Trigonal RhPd3As8 from first principles

The starting structure is a guess, made by putting other elements into another crystal's structure, and relaxing or resizing it with learned potentials.

How was it computed?
r2SCAN: meta-GGA DFT (our DFT code), gave the structure
HSE06: hybrid DFT (our DFT code), at the r2SCAN geometry
PBEsol: plane-wave DFT (our DFT code), relaxed for itself
SevenNet-0: machine-learned potential, relaxed for itself

Computing times, on virtual CPUs of a shared AMD EPYC server
Method | k-points | One run
r2SCAN (our DFT code) | 6×6×6 | 1.9 min on 1 CPU
r2SCAN (VASP) | 6×6×6 | not given
PBEsol (our DFT code) | 6×6×6 | 73 s on 1 CPU
r2SCAN-L (VASP) | 6×6×6 | not given
r2SCAN (our DFT code, second run) | 6×6×6 | 78 s on 1 CPU
HSE06 (our DFT code) | 6×6×6 | 53 s on 12 CPUs
SevenNet-0 | n/a | under 1 s on 1 CPU
One run is the wall time to compute the 12-atom cell from scratch, at fixed geometry with those k-points, plus any analysis of its bands, orbitals and charges, which differs between methods.

HSE06 tends to make a metal's bands too wide and its moments too large, so a GGA is often nearer to measurement. The density of states is a broadened average over interpolated bands, and can be 20% or more from the value at the Fermi level itself.

Where are the atoms?
The crystal is trigonal (R-3). Its primitive cell in POSCAR format:
RhPd3As8
1.0
4.2372 2.4463 3.484
-4.2372 2.4463 3.484
0 -4.8926 3.484
As Rh Pd
8 1 3
Direct
0.3842 0.3842 0.3842
0.6158 0.6158 0.6158
0.8854 0.112 0.6222
0.1146 0.888 0.3778
0.6222 0.8854 0.112
0.3778 0.1146 0.888
0.112 0.6222 0.8854
0.888 0.3778 0.1146
0 0 0
0.5 0.5 0
0 0.5 0.5
0.5 0 0.5

What does the calculation predict?
Property | r2SCAN | HSE06 | PBEsol | SevenNet-0
Formation energy (eV/atom) | −0.394 | n/a | −0.388 | −0.391
Volume per atom (Å³) | 18.06 | n/a | 17.66 | 18.63
Bulk modulus (GPa) | n/a | n/a | 135 | 121
Density of states within 0.4 eV of E_F (states/eV per atom) | 0.32 | 0.27 | 0.33 | n/a
Shear modulus (GPa) | n/a | n/a | 47 | 18
Debye temperature from elasticity (K) | n/a | n/a | 311 | 198
Highest phonon at Γ (cm⁻¹) | n/a | n/a | 260 | 239

It has no band gap in r2SCAN. It has none in HSE06 either.

What is known of its stability?
At 0 K, PBEsol finds no imaginary vibration at the zone centre.